Relaxed structures: AuGa2 with Cu on 1 of 7 Au sites and In on 6 of 14 Ga sites

The cell and atoms relaxed within their starting symmetry. The learned potential PET-MAD chose the sites of any additives.

The crystal (Au6CuGa8In6), relaxed in r2SCAN:
21
Lattice="7.6561 -0.0344 -0.0124 -1.3098 7.5861 -0.0054 -1.2811 -1.5177 7.413" pbc="T T T"
Ga 1.286 6.65 0.088
In 6.309 4.954 0.793
Au 1.268 4.194 1.16
In 3.789 3.188 1.383
Ga 1.28 1.523 1.799
Au 3.662 0.416 2.112
In 6.42 -0.211 2.355
Ga 2.473 5.56 3.097
Au 5.105 4.803 3.363
Ga 0.045 3.987 3.536
In 5.104 2.097 3.942
Au 0.199 1.4 4.2
Ga 2.519 0.217 4.495
Ga -1.099 6.302 5.021
Cu 1.213 5.358 5.256
Ga 3.633 4.555 5.53
Ga 1.204 2.998 6.078
Au 3.609 1.96 6.25
In -1.253 1.142 6.588
In 3.764 -0.749 7.054
Au -2.469 6.063 7.26
